Relaxed crystal structures

HfRh3B (Pm-3m), relaxed in r2SCAN+rVV10:
{"group": "Pm-3m", "cell": {"a": 4.085}, "sites": [["Hf", "1a", 0, 0, 0], ["Rh", "3c", 0, 0.5, 0.5], ["B", "1b", 0.5, 0.5, 0.5]]}
